Relaxed structures from a DFT study of these cases:
- PH3 adsorbed on amorphous Si2N2O with 1.7 NH2, 3.4 OH and 3.4 NH per nm²
- the reaction PH3 → PH2* + H* (with the H going to the surface's N or O, opening one of the surface's Si-N bonds) on amorphous Si2N2O with 1.7 NH2, 3.4 OH and 3.4 NH per nm²
- the reaction N-H* + PH3 → N-PH2* + H2 on amorphous Si2N2O with 1.7 NH2, 3.4 OH and 3.4 NH per nm²
- the reaction O-H* + PH3 → O-PH2* + H2 on amorphous Si2N2O with 1.7 NH2, 3.4 OH and 3.4 NH per nm²

They can include metastable forms and reference structures, such as a clean host or a free molecule. Learned potentials proposed many of the starting structures, and made any amorphous part.

A slab (H27N38O18PSi35), relaxed in r2SCAN+rVV10 with the first 43 atoms held:
119
Lattice="10.922 0 0 0.0679 10.7905 0 0 0 27.5" pbc="T T F"
H 0.708 9.594 6
H 10.115 7.177 6.79
N 0.896 10.101 6.853
H 7.608 5.787 6.981
H 4.85 7.588 7.139
H 3.106 3.447 7.18
H 0.412 4.178 7.15
H 6.426 8.573 7.28
H 3.903 5.499 7.486
H 7.761 3.693 7.649
O 9.733 1.228 7.785
H 4.053 0.94 7.923
N 7.094 8.241 7.956
Si 10.594 10.637 7.956
N 2.712 3.195 8.079
Si 4.576 6.609 8.206
Si 7.427 6.565 8.23
Si 10.137 7.73 8.165
N 9.49 9.339 8.226
N 7.232 0.273 8.261
Si 1.631 9.395 8.302
H 3.095 9.39 8.338
N 7.762 3.068 8.436
Si 1.142 3.917 8.402
H 6.286 0.528 8.525
Si 8.35 1.5 8.583
N 0.922 7.84 8.628
Si 3.59 1.934 8.909
Si 7.85 9.495 8.861
N 6.018 6.035 9.082
N 8.939 6.819 9.06
N 0.775 10.541 9.269
N 3.588 7.161 9.469
O 0.424 2.97 9.571
N 1.164 5.246 9.554
Si 1.85 6.815 9.665
O 4.874 2.335 9.835
O 2.588 1.441 10.069
Si 8.107 3.356 10.133
N 8.503 1.684 10.304
N 9.365 4.446 10.44
Si 9.002 6.091 10.548
Si 0.161 4.258 10.594
Si 1.458 0.44 10.609
N 7.653 9.659 10.61
Si 6.164 5.467 10.73
N 6.687 3.829 10.953
Si 3.831 7.172 11.187
Si 7.766 0.538 11.257
Si 5.567 2.568 11.288
O 10.335 6.609 11.293
N 2.1 7.254 11.347
O 2.449 10.032 11.269
N 7.524 6.308 11.393
O 4.796 5.889 11.498
N 0.434 1.04 11.889
N 6.266 1.111 11.971
O 4.386 8.369 12.141
Si 1.804 8.779 12.067
N 0.134 9.108 12.078
O 4.591 3.363 12.29
N 0.42 4.023 12.321
Si 7.958 9.207 12.315
N 8.796 10.726 12.536
Si 10.424 7.64 12.556
Si 10.464 10.614 12.684
Si 0.832 2.422 12.866
Si 8.01 6.41 13.036
N 8.824 7.916 12.975
N 2.45 2.235 13.333
Si 5.914 0.174 13.444
N 6.623 9.33 13.401
Si 3.687 3.372 13.601
Si 10.743 5.072 13.719
N 0.362 6.742 13.709
N 2.307 8.675 13.719
Si 3.98 8.975 13.655
N 4.301 10.681 13.747
N 8.983 5.154 13.767
O 3.2 4.822 14.109
O 10.893 2.151 14.256
N 6.872 6.456 14.294
O 10.712 10.473 14.316
Si 3.245 1.129 14.415
O 6.596 0.968 14.715
Si 6.442 8.096 14.689
O 6.811 3.687 14.812
Si 1.377 7.669 14.781
N 4.383 2.413 14.871
N 4.772 8.207 14.949
Si 7.685 5.053 14.987
N 0.628 4.563 15.145
Si 0.327 0.887 15.226
Si 6.036 2.361 15.366
H 4.247 7.448 15.381
N 2.01 0.68 15.513
Si 2.26 5.008 15.464
H 10.795 9.091 15.534
H 0.338 3.696 15.567
N 2.36 6.677 15.784
O 0.524 8.485 15.912
O 7.378 8.478 15.982
H 7.361 9.41 16.221
H 2.274 10.741 16.189
H 3.376 3.388 16.458
N 8.054 5.235 16.626
H 9.544 1.039 16.652
O 10.505 1.002 16.66
O 2.829 4.146 16.718
H 2.198 6.902 16.759
H 8.508 6.089 16.919
N 6.36 2.281 17.039
H 8.383 4.442 17.156
H 5.963 1.502 17.549
H 3.283 9.228 17.477
H 6.258 3.132 17.574
P 4.54 9.762 17.859
H 5.155 8.494 17.974
H 4.187 9.838 19.233

A slab (H27N38O18PSi35), relaxed in r2SCAN+rVV10 with the first 43 atoms held:
119
Lattice="10.922 0 0 0.0679 10.7905 0 0 0 27.5" pbc="T T F"
H 0.708 9.594 6
H 10.115 7.177 6.79
N 0.896 10.101 6.853
H 7.608 5.787 6.981
H 4.85 7.588 7.139
H 3.106 3.447 7.18
H 0.412 4.178 7.15
H 6.426 8.573 7.28
H 3.903 5.499 7.486
H 7.761 3.693 7.649
O 9.733 1.228 7.785
H 4.053 0.94 7.923
N 7.094 8.241 7.956
Si 10.594 10.637 7.956
N 2.712 3.195 8.079
Si 4.576 6.609 8.206
Si 7.427 6.565 8.23
Si 10.137 7.73 8.165
N 9.49 9.339 8.226
N 7.232 0.273 8.261
Si 1.631 9.395 8.302
H 3.095 9.39 8.338
N 7.762 3.068 8.436
Si 1.142 3.917 8.402
H 6.286 0.528 8.525
Si 8.35 1.5 8.583
N 0.922 7.84 8.628
Si 3.59 1.934 8.909
Si 7.85 9.495 8.861
N 6.018 6.035 9.082
N 8.939 6.819 9.06
N 0.775 10.541 9.269
N 3.588 7.161 9.469
O 0.424 2.97 9.571
N 1.164 5.246 9.554
Si 1.85 6.815 9.665
O 4.874 2.335 9.835
O 2.588 1.441 10.069
Si 8.107 3.356 10.133
N 8.503 1.684 10.304
N 9.365 4.446 10.44
Si 9.002 6.091 10.548
Si 0.161 4.258 10.594
Si 1.458 0.44 10.608
N 7.651 9.658 10.614
Si 6.161 5.466 10.728
N 6.686 3.828 10.954
Si 3.833 7.18 11.189
Si 7.765 0.537 11.256
Si 5.566 2.565 11.29
O 10.336 6.607 11.29
N 2.102 7.258 11.347
O 2.449 10.036 11.272
N 7.522 6.309 11.386
O 4.796 5.894 11.499
N 0.429 1.041 11.882
N 6.264 1.108 11.97
O 4.387 8.378 12.143
Si 1.804 8.782 12.068
N 0.132 9.108 12.073
O 4.598 3.364 12.301
N 0.422 4.019 12.321
Si 7.957 9.213 12.328
N 8.797 10.731 12.537
Si 10.422 7.64 12.551
Si 10.465 10.615 12.68
Si 0.831 2.416 12.865
Si 8 6.412 13.027
N 8.823 7.914 12.974
N 2.45 2.228 13.323
N 6.636 9.342 13.435
Si 5.923 0.188 13.462
Si 3.676 3.375 13.6
Si 10.748 5.071 13.705
N 0.364 6.739 13.7
N 2.305 8.682 13.72
Si 3.98 8.983 13.662
N 8.983 5.152 13.751
N 4.31 10.689 13.769
O 3.173 4.823 14.103
O 10.894 2.15 14.256
N 6.868 6.447 14.283
O 10.728 10.472 14.306
Si 3.237 1.134 14.427
O 6.606 1.033 14.697
Si 6.444 8.092 14.707
Si 1.368 7.676 14.777
N 4.359 2.431 14.889
O 6.734 3.76 14.928
N 4.771 8.199 14.944
Si 7.717 5.057 14.98
Si 0.326 0.884 15.231
N 0.605 4.573 15.155
Si 6.003 2.375 15.397
H 4.241 7.443 15.373
N 2.003 0.705 15.529
H 0.333 3.681 15.537
Si 2.245 5.014 15.464
H 10.783 9.102 15.509
N 2.346 6.682 15.783
O 0.476 8.464 15.896
O 7.33 8.503 16.023
H 2.248 0.06 16.277
H 3.323 3.368 16.439
H 7.761 7.76 16.461
H 9.527 0.891 16.638
N 8.305 5.285 16.56
O 10.484 0.979 16.655
O 2.824 4.155 16.715
H 9.278 5.547 16.651
H 2.196 6.921 16.758
N 6.293 2.202 17.07
H 8.054 4.615 17.273
H 6.247 1.272 17.46
H 5.631 9.743 17.462
H 5.9 2.868 17.719
P 4.248 9.735 17.767
H 4.227 8.342 18.024
H 4.431 10.083 19.133

A slab (H27N38O18PSi35), relaxed in r2SCAN+rVV10 with the first 43 atoms held:
119
Lattice="10.922 0 0 0.0679 10.7905 0 0 0 27.5" pbc="T T F"
H 0.708 9.594 6
H 10.115 7.177 6.79
N 0.896 10.101 6.853
H 7.608 5.787 6.981
H 4.85 7.588 7.139
H 3.106 3.447 7.18
H 0.412 4.178 7.15
H 6.426 8.573 7.28
H 3.903 5.499 7.486
H 7.761 3.693 7.649
O 9.733 1.228 7.785
H 4.053 0.94 7.923
N 7.094 8.241 7.956
Si 10.594 10.637 7.956
N 2.712 3.195 8.079
Si 4.576 6.609 8.206
Si 7.427 6.565 8.23
Si 10.137 7.73 8.165
N 9.49 9.339 8.226
N 7.232 0.273 8.261
Si 1.631 9.395 8.302
H 3.095 9.39 8.338
N 7.762 3.068 8.436
Si 1.142 3.917 8.402
H 6.286 0.528 8.525
Si 8.35 1.5 8.583
N 0.922 7.84 8.628
Si 3.59 1.934 8.909
Si 7.85 9.495 8.861
N 6.018 6.035 9.082
N 8.939 6.819 9.06
N 0.775 10.541 9.269
N 3.588 7.161 9.469
O 0.424 2.97 9.571
N 1.164 5.246 9.554
Si 1.85 6.815 9.665
O 4.874 2.335 9.835
O 2.588 1.441 10.069
Si 8.107 3.356 10.133
N 8.503 1.684 10.304
N 9.365 4.446 10.44
Si 9.002 6.091 10.548
Si 0.161 4.258 10.594
Si 1.458 0.44 10.608
N 7.653 9.656 10.613
Si 6.161 5.466 10.728
N 6.686 3.828 10.954
Si 3.834 7.177 11.188
Si 7.765 0.535 11.253
Si 5.567 2.564 11.29
O 10.337 6.606 11.291
N 2.103 7.256 11.347
O 2.45 10.035 11.269
N 7.522 6.31 11.387
O 4.795 5.891 11.498
N 0.434 1.042 11.886
N 6.264 1.104 11.961
O 4.39 8.377 12.139
Si 1.805 8.781 12.065
N 0.133 9.107 12.068
O 4.602 3.358 12.307
N 0.421 4.018 12.323
Si 7.957 9.213 12.329
Si 10.422 7.641 12.549
N 8.799 10.73 12.535
Si 10.466 10.613 12.677
Si 0.835 2.416 12.87
Si 7.996 6.415 13.03
N 8.823 7.915 12.974
N 2.452 2.232 13.336
N 6.635 9.341 13.432
Si 5.925 0.189 13.454
Si 3.685 3.373 13.61
Si 10.744 5.073 13.704
N 0.362 6.741 13.7
N 2.308 8.681 13.717
Si 3.985 8.985 13.656
N 8.98 5.154 13.751
N 4.31 10.692 13.757
O 3.18 4.822 14.11
O 10.904 2.145 14.266
N 6.869 6.454 14.292
O 10.731 10.465 14.302
Si 3.246 1.132 14.425
O 6.609 1.038 14.678
Si 6.443 8.102 14.718
Si 1.372 7.674 14.772
N 4.365 2.428 14.898
O 6.737 3.766 14.943
N 4.77 8.217 14.947
Si 7.718 5.062 14.987
Si 0.331 0.871 15.231
N 0.601 4.575 15.153
Si 6.016 2.37 15.406
H 4.231 7.483 15.401
N 2.015 0.676 15.525
H 0.327 3.684 15.537
Si 2.24 5.012 15.463
H 10.783 9.096 15.516
N 2.347 6.68 15.781
O 0.493 8.471 15.898
O 7.329 8.514 16.031
H 2.284 10.75 16.214
H 3.34 3.38 16.45
H 7.777 7.774 16.457
N 8.326 5.295 16.558
H 9.299 5.564 16.64
H 9.541 0.879 16.651
O 10.5 0.953 16.659
O 2.805 4.147 16.717
H 2.2 6.92 16.756
H 5.112 6.051 16.889
N 6.327 2.168 17.065
H 8.077 4.636 17.282
H 6.229 1.245 17.461
H 6.045 2.881 17.724
P 5.333 5.55 18.194
H 6.058 6.694 18.613
H 4.089 6.008 18.692

A slab (H27N38O18PSi35), relaxed in r2SCAN+rVV10 with the first 43 atoms held:
119
Lattice="10.922 0 0 0.0679 10.7905 0 0 0 27.5" pbc="T T F"
H 0.708 9.594 6
H 10.115 7.177 6.79
N 0.896 10.101 6.853
H 7.608 5.787 6.981
H 4.85 7.588 7.139
H 3.106 3.447 7.18
H 0.412 4.178 7.15
H 6.426 8.573 7.28
H 3.903 5.499 7.486
H 7.761 3.693 7.649
O 9.733 1.228 7.785
H 4.053 0.94 7.923
N 7.094 8.241 7.956
Si 10.594 10.637 7.956
N 2.712 3.195 8.079
Si 4.576 6.609 8.206
Si 7.427 6.565 8.23
Si 10.137 7.73 8.165
N 9.49 9.339 8.226
N 7.232 0.273 8.261
Si 1.631 9.395 8.302
H 3.095 9.39 8.338
N 7.762 3.068 8.436
Si 1.142 3.917 8.402
H 6.286 0.528 8.525
Si 8.35 1.5 8.583
N 0.922 7.84 8.628
Si 3.59 1.934 8.909
Si 7.85 9.495 8.861
N 6.018 6.035 9.082
N 8.939 6.819 9.06
N 0.775 10.541 9.269
N 3.588 7.161 9.469
O 0.424 2.97 9.571
N 1.164 5.246 9.554
Si 1.85 6.815 9.665
O 4.874 2.335 9.835
O 2.588 1.441 10.069
Si 8.107 3.356 10.133
N 8.503 1.684 10.304
N 9.365 4.446 10.44
Si 9.002 6.091 10.548
Si 0.161 4.258 10.594
Si 1.459 0.44 10.607
N 7.653 9.656 10.614
Si 6.162 5.466 10.728
N 6.686 3.828 10.954
Si 3.834 7.177 11.188
Si 7.766 0.536 11.254
Si 5.567 2.564 11.29
O 10.337 6.606 11.29
N 2.103 7.256 11.347
O 2.45 10.034 11.269
N 7.522 6.31 11.388
O 4.795 5.89 11.498
N 0.434 1.041 11.885
N 6.265 1.105 11.962
O 4.39 8.375 12.141
Si 1.805 8.781 12.066
N 0.134 9.108 12.068
O 4.601 3.358 12.305
N 0.422 4.017 12.322
Si 7.957 9.213 12.329
Si 10.422 7.641 12.549
N 8.799 10.731 12.536
Si 10.466 10.613 12.677
Si 0.835 2.416 12.868
Si 7.997 6.416 13.03
N 8.824 7.915 12.974
N 2.452 2.232 13.334
N 6.635 9.341 13.433
Si 5.925 0.189 13.455
Si 3.684 3.373 13.609
Si 10.745 5.072 13.702
N 8.981 5.153 13.747
N 0.363 6.741 13.699
N 2.308 8.681 13.718
Si 3.985 8.984 13.657
N 4.31 10.692 13.756
O 3.178 4.822 14.108
O 10.903 2.145 14.264
N 6.874 6.455 14.297
O 10.733 10.465 14.303
Si 3.245 1.132 14.424
O 6.607 1.038 14.681
Si 6.444 8.103 14.722
Si 1.372 7.674 14.772
N 4.363 2.428 14.897
O 6.735 3.766 14.938
N 4.771 8.218 14.95
Si 7.723 5.058 14.985
Si 0.331 0.874 15.231
N 0.599 4.574 15.152
Si 6.014 2.372 15.405
H 4.233 7.488 15.411
N 2.015 0.678 15.526
H 0.327 3.682 15.534
Si 2.239 5.011 15.461
H 10.788 9.1 15.51
N 2.345 6.679 15.782
O 0.49 8.469 15.896
O 7.326 8.516 16.037
H 2.284 10.756 16.218
H 3.337 3.374 16.44
H 7.802 7.785 16.445
N 8.337 5.275 16.556
H 9.312 5.533 16.636
H 9.54 0.895 16.651
O 10.5 0.961 16.658
O 2.806 4.142 16.713
H 5.159 5.976 16.794
H 2.193 6.918 16.756
N 6.324 2.179 17.065
H 8.083 4.615 17.277
H 6.226 1.259 17.468
H 6.04 2.895 17.721
P 5.356 5.609 18.147
H 6.053 6.801 18.47
H 4.096 6.091 18.574

A slab (H27N38O18PSi35), relaxed in r2SCAN+rVV10 with the first 43 atoms held:
119
Lattice="10.922 0 0 0.0679 10.7905 0 0 0 27.5" pbc="T T F"
H 0.708 9.594 6
H 10.115 7.177 6.79
N 0.896 10.101 6.853
H 7.608 5.787 6.981
H 4.85 7.588 7.139
H 3.106 3.447 7.18
H 0.412 4.178 7.15
H 6.426 8.573 7.28
H 3.903 5.499 7.486
H 7.761 3.693 7.649
O 9.733 1.228 7.785
H 4.053 0.94 7.923
N 7.094 8.241 7.956
Si 10.594 10.637 7.956
N 2.712 3.195 8.079
Si 4.576 6.609 8.206
Si 7.427 6.565 8.23
Si 10.137 7.73 8.165
N 9.49 9.339 8.226
N 7.232 0.273 8.261
Si 1.631 9.395 8.302
H 3.095 9.39 8.338
N 7.762 3.068 8.436
Si 1.142 3.917 8.402
H 6.286 0.528 8.525
Si 8.35 1.5 8.583
N 0.922 7.84 8.628
Si 3.59 1.934 8.909
Si 7.85 9.495 8.861
N 6.018 6.035 9.082
N 8.939 6.819 9.06
N 0.775 10.541 9.269
N 3.588 7.161 9.469
O 0.424 2.97 9.571
N 1.164 5.246 9.554
Si 1.85 6.815 9.665
O 4.874 2.335 9.835
O 2.588 1.441 10.069
Si 8.107 3.356 10.133
N 8.503 1.684 10.304
N 9.365 4.446 10.44
Si 9.002 6.091 10.548
Si 0.161 4.258 10.594
Si 1.459 0.439 10.609
N 7.654 9.659 10.61
Si 6.163 5.467 10.73
N 6.687 3.829 10.953
Si 3.832 7.172 11.187
Si 7.768 0.537 11.256
Si 5.567 2.567 11.289
O 10.337 6.609 11.289
N 2.101 7.254 11.347
O 2.45 10.032 11.268
N 7.523 6.309 11.393
O 4.795 5.887 11.497
N 0.435 1.039 11.889
N 6.268 1.111 11.97
O 4.388 8.368 12.14
Si 1.806 8.778 12.068
N 0.136 9.108 12.079
O 4.596 3.361 12.298
N 0.422 4.02 12.32
Si 7.959 9.207 12.316
N 8.798 10.726 12.537
Si 10.425 7.639 12.554
Si 10.466 10.613 12.685
Si 0.835 2.421 12.867
Si 8.007 6.411 13.038
N 8.825 7.915 12.973
N 2.452 2.234 13.334
Si 5.916 0.173 13.442
N 6.625 9.329 13.402
Si 3.689 3.37 13.607
Si 10.743 5.07 13.712
N 0.364 6.739 13.704
N 2.31 8.674 13.719
Si 3.984 8.973 13.655
N 4.304 10.681 13.743
N 8.983 5.15 13.754
O 3.197 4.818 14.118
O 10.899 2.148 14.258
N 6.883 6.455 14.309
O 10.714 10.473 14.317
Si 3.245 1.125 14.412
O 6.598 0.97 14.714
Si 6.447 8.099 14.7
O 6.787 3.702 14.841
Si 1.376 7.667 14.778
N 4.38 2.41 14.879
Si 7.706 5.043 14.987
N 4.777 8.215 14.951
N 0.62 4.562 15.141
Si 0.333 0.884 15.228
Si 6.032 2.357 15.376
H 4.244 7.481 15.412
N 2.016 0.665 15.513
Si 2.249 5.006 15.466
H 10.792 9.09 15.521
H 0.314 3.71 15.581
N 2.355 6.674 15.783
O 0.515 8.48 15.904
O 7.391 8.495 15.981
H 7.447 9.44 16.153
H 2.276 10.713 16.177
H 3.346 3.375 16.469
N 8.161 5.178 16.604
O 10.515 1.004 16.663
H 9.557 1.084 16.657
O 2.804 4.138 16.724
H 5.123 5.933 16.805
H 2.205 6.912 16.758
H 8.755 5.934 16.907
N 6.363 2.244 17.046
H 8.245 4.36 17.186
H 6.105 1.393 17.525
H 6.131 3.042 17.628
P 5.333 5.588 18.16
H 6.122 6.731 18.436
H 4.119 6.168 18.609

A slab (H27N38O18PSi35), relaxed in r2SCAN+rVV10 with the first 43 atoms held:
119
Lattice="10.922 0 0 0.0679 10.7905 0 0 0 27.5" pbc="T T F"
H 0.708 9.594 6
H 10.115 7.177 6.79
N 0.896 10.101 6.853
H 7.608 5.787 6.981
H 4.85 7.588 7.139
H 3.106 3.447 7.18
H 0.412 4.178 7.15
H 6.426 8.573 7.28
H 3.903 5.499 7.486
H 7.761 3.693 7.649
O 9.733 1.228 7.785
H 4.053 0.94 7.923
N 7.094 8.241 7.956
Si 10.594 10.637 7.956
N 2.712 3.195 8.079
Si 4.576 6.609 8.206
Si 7.427 6.565 8.23
Si 10.137 7.73 8.165
N 9.49 9.339 8.226
N 7.232 0.273 8.261
Si 1.631 9.395 8.302
H 3.095 9.39 8.338
N 7.762 3.068 8.436
Si 1.142 3.917 8.402
H 6.286 0.528 8.525
Si 8.35 1.5 8.583
N 0.922 7.84 8.628
Si 3.59 1.934 8.909
Si 7.85 9.495 8.861
N 6.018 6.035 9.082
N 8.939 6.819 9.06
N 0.775 10.541 9.269
N 3.588 7.161 9.469
O 0.424 2.97 9.571
N 1.164 5.246 9.554
Si 1.85 6.815 9.665
O 4.874 2.335 9.835
O 2.588 1.441 10.069
Si 8.107 3.356 10.133
N 8.503 1.684 10.304
N 9.365 4.446 10.44
Si 9.002 6.091 10.548
Si 0.161 4.258 10.594
Si 1.458 0.44 10.608
N 7.652 9.655 10.613
Si 6.162 5.466 10.728
N 6.686 3.828 10.954
Si 3.834 7.177 11.188
Si 7.765 0.535 11.252
Si 5.568 2.564 11.29
O 10.337 6.607 11.29
N 2.103 7.256 11.347
O 2.45 10.035 11.269
N 7.522 6.309 11.388
O 4.795 5.89 11.498
N 0.435 1.041 11.887
N 6.264 1.104 11.96
O 4.391 8.376 12.139
Si 1.806 8.781 12.067
N 0.135 9.109 12.073
O 4.606 3.359 12.309
N 0.423 4.018 12.322
Si 7.957 9.212 12.328
Si 10.423 7.641 12.55
N 8.798 10.73 12.534
Si 10.465 10.615 12.68
Si 0.837 2.416 12.869
Si 7.998 6.415 13.031
N 8.824 7.914 12.974
N 2.455 2.233 13.335
N 6.636 9.34 13.433
Si 5.927 0.188 13.454
Si 3.687 3.373 13.612
Si 10.746 5.072 13.702
N 8.982 5.152 13.748
N 0.364 6.741 13.699
N 2.31 8.681 13.718
Si 3.987 8.983 13.656
N 4.312 10.691 13.757
O 3.182 4.821 14.112
O 10.907 2.148 14.265
N 6.875 6.454 14.297
O 10.72 10.471 14.308
Si 3.247 1.131 14.425
O 6.615 1.037 14.677
Si 6.445 8.102 14.721
Si 1.373 7.674 14.772
N 4.367 2.426 14.9
O 6.737 3.765 14.942
N 4.772 8.216 14.948
Si 7.724 5.058 14.986
Si 0.33 0.876 15.232
N 0.6 4.575 15.153
Si 6.019 2.368 15.405
H 4.233 7.486 15.409
N 2.014 0.674 15.522
H 0.329 3.683 15.535
Si 2.24 5.012 15.463
H 10.786 9.099 15.507
N 2.345 6.679 15.783
O 0.491 8.472 15.894
O 7.325 8.518 16.036
H 2.281 10.744 16.207
H 3.339 3.377 16.446
H 7.795 7.786 16.452
N 8.34 5.277 16.557
H 9.315 5.535 16.635
H 9.543 0.898 16.659
O 10.503 0.969 16.662
O 2.806 4.143 16.716
H 5.156 5.977 16.807
H 2.194 6.92 16.757
N 6.332 2.168 17.064
H 8.089 4.614 17.277
H 6.232 1.245 17.461
H 6.05 2.88 17.723
P 5.355 5.582 18.152
H 6.058 6.763 18.498
H 4.097 6.06 18.59

A slab (H25N38O18PSi35), relaxed in r2SCAN+rVV10 with the first 43 atoms held:
117
Lattice="10.922 0 0 0.0679 10.7905 0 0 0 27.5" pbc="T T F"
H 0.708 9.594 6
H 10.115 7.177 6.79
N 0.896 10.101 6.853
H 7.609 5.787 6.981
H 4.85 7.588 7.139
H 3.106 3.447 7.18
H 0.412 4.178 7.151
H 6.426 8.573 7.28
H 3.903 5.499 7.486
H 7.761 3.693 7.649
O 9.733 1.228 7.785
H 4.053 0.94 7.923
N 7.094 8.241 7.956
Si 10.594 10.637 7.956
N 2.712 3.195 8.079
Si 4.576 6.609 8.206
Si 7.427 6.565 8.23
Si 10.137 7.73 8.165
N 9.49 9.339 8.226
N 7.232 0.273 8.261
Si 1.631 9.395 8.302
H 3.095 9.39 8.338
N 7.762 3.069 8.437
Si 1.142 3.917 8.402
H 6.286 0.528 8.525
Si 8.35 1.501 8.583
N 0.922 7.84 8.628
Si 3.59 1.934 8.909
Si 7.85 9.495 8.861
N 6.018 6.035 9.082
N 8.939 6.819 9.06
N 0.775 10.541 9.269
N 3.588 7.161 9.469
O 0.424 2.97 9.571
N 1.164 5.246 9.554
Si 1.85 6.815 9.665
O 4.874 2.335 9.835
O 2.588 1.441 10.069
Si 8.107 3.356 10.133
N 8.503 1.684 10.305
N 9.365 4.446 10.44
Si 9.002 6.091 10.548
Si 0.161 4.258 10.594
Si 1.458 0.44 10.608
N 7.652 9.66 10.612
Si 6.163 5.467 10.729
N 6.687 3.829 10.954
Si 3.832 7.174 11.188
Si 7.766 0.538 11.258
Si 5.566 2.568 11.288
O 10.335 6.608 11.292
N 2.101 7.255 11.347
O 2.449 10.034 11.27
N 7.523 6.31 11.391
O 4.796 5.891 11.498
N 0.431 1.041 11.886
N 6.268 1.113 11.975
O 4.387 8.369 12.145
Si 1.803 8.78 12.067
N 0.132 9.108 12.071
O 4.588 3.367 12.286
N 0.419 4.021 12.322
Si 7.957 9.209 12.32
N 8.795 10.728 12.539
Si 10.423 7.64 12.554
Si 10.464 10.612 12.68
Si 0.828 2.42 12.866
Si 8.008 6.412 13.033
N 8.824 7.916 12.974
N 2.448 2.235 13.328
Si 5.917 0.175 13.449
N 6.626 9.331 13.412
Si 3.678 3.378 13.593
Si 10.745 5.076 13.716
N 0.363 6.744 13.706
N 2.304 8.679 13.719
Si 3.978 8.977 13.659
N 4.303 10.685 13.744
N 8.985 5.157 13.76
O 3.192 4.826 14.105
O 10.9 2.144 14.262
N 6.869 6.454 14.291
O 10.72 10.466 14.308
Si 3.246 1.131 14.408
O 6.59 0.98 14.721
Si 6.435 8.093 14.7
O 6.846 3.681 14.81
Si 1.373 7.673 14.781
N 4.38 2.421 14.861
Si 7.697 5.064 14.986
N 4.769 8.219 14.956
N 0.624 4.564 15.144
Si 0.336 0.873 15.225
Si 6.028 2.38 15.347
H 4.238 7.483 15.417
N 2.02 0.675 15.513
H 0.351 3.68 15.541
Si 2.256 5.013 15.464
H 10.771 9.075 15.536
N 2.355 6.681 15.783
O 0.512 8.482 15.91
O 7.371 8.431 16.004
H 2.289 10.741 16.193
H 7.25 9.311 16.374
H 3.386 3.401 16.459
N 8.064 5.273 16.627
H 9.553 0.912 16.651
O 10.512 0.973 16.659
O 2.823 4.147 16.714
H 2.198 6.91 16.759
H 8.343 6.209 16.894
N 6.249 2.333 17.045
H 8.641 4.591 17.098
H 4.304 0.956 17.533
H 6.503 3.2 17.499
H 6.169 10.776 17.522
P 5.59 1.175 18.12

A slab (H24N38O18Si35), relaxed in r2SCAN+rVV10 with the first 43 atoms held:
115
Lattice="10.922 0 0 0.0679 10.7905 0 0 0 27.5" pbc="T T F"
H 0.708 9.594 6
H 10.115 7.177 6.79
N 0.896 10.101 6.853
H 7.608 5.787 6.981
H 4.85 7.588 7.139
H 3.106 3.447 7.18
H 0.412 4.178 7.15
H 6.426 8.573 7.28
H 3.903 5.499 7.486
H 7.761 3.693 7.649
O 9.733 1.228 7.785
H 4.053 0.94 7.923
N 7.094 8.241 7.956
Si 10.594 10.637 7.956
N 2.712 3.195 8.079
Si 4.576 6.609 8.206
Si 7.427 6.565 8.23
Si 10.137 7.73 8.165
N 9.49 9.339 8.226
N 7.232 0.273 8.261
Si 1.631 9.395 8.302
H 3.095 9.39 8.338
N 7.762 3.068 8.436
Si 1.142 3.917 8.402
H 6.286 0.528 8.525
Si 8.35 1.5 8.583
N 0.922 7.84 8.628
Si 3.59 1.934 8.909
Si 7.85 9.495 8.861
N 6.018 6.035 9.082
N 8.939 6.819 9.06
N 0.775 10.541 9.269
N 3.588 7.161 9.469
O 0.424 2.97 9.571
N 1.164 5.246 9.554
Si 1.85 6.815 9.665
O 4.874 2.335 9.835
O 2.588 1.441 10.069
Si 8.107 3.356 10.133
N 8.503 1.684 10.304
N 9.365 4.446 10.44
Si 9.002 6.091 10.548
Si 0.161 4.258 10.594
Si 1.458 0.439 10.609
N 7.653 9.66 10.61
Si 6.164 5.467 10.73
N 6.687 3.829 10.953
Si 3.831 7.171 11.188
Si 7.767 0.538 11.257
Si 5.567 2.569 11.288
O 10.336 6.609 11.291
N 2.1 7.254 11.347
O 2.449 10.032 11.269
N 7.524 6.309 11.392
O 4.796 5.888 11.497
N 0.434 1.039 11.889
N 6.268 1.114 11.973
O 4.386 8.366 12.143
Si 1.805 8.778 12.067
N 0.134 9.108 12.077
O 4.59 3.364 12.289
N 0.419 4.021 12.321
Si 7.959 9.207 12.316
N 8.797 10.726 12.538
Si 10.424 7.639 12.555
Si 10.465 10.613 12.684
Si 0.831 2.422 12.867
Si 8.009 6.411 13.036
N 8.825 7.915 12.974
N 2.449 2.235 13.332
Si 5.914 0.172 13.442
N 6.624 9.33 13.401
Si 3.685 3.373 13.6
Si 10.742 5.072 13.719
N 0.363 6.741 13.707
N 2.307 8.675 13.719
Si 3.98 8.972 13.657
N 4.302 10.68 13.741
N 8.982 5.154 13.765
O 3.198 4.822 14.111
O 10.899 2.148 14.26
N 6.869 6.455 14.293
O 10.714 10.472 14.315
Si 3.245 1.126 14.407
O 6.591 0.962 14.722
Si 6.442 8.097 14.693
O 6.81 3.686 14.803
Si 1.375 7.669 14.781
N 4.383 2.411 14.868
Si 7.684 5.053 14.985
N 4.774 8.216 14.954
N 0.626 4.563 15.145
Si 0.335 0.882 15.227
Si 6.036 2.363 15.359
H 4.247 7.473 15.409
N 2.018 0.667 15.511
Si 2.258 5.01 15.466
H 10.788 9.089 15.525
H 0.336 3.696 15.567
N 2.357 6.678 15.784
O 0.515 8.484 15.906
O 7.392 8.474 15.976
H 7.435 9.412 16.178
H 2.279 10.711 16.17
H 3.371 3.389 16.46
N 8.05 5.232 16.624
H 9.556 1.044 16.655
O 10.516 0.996 16.663
O 2.825 4.147 16.719
H 2.204 6.91 16.759
H 8.474 6.1 16.923
N 6.365 2.298 17.033
H 8.416 4.448 17.143
H 6.007 1.527 17.577
H 6.27 3.158 17.557
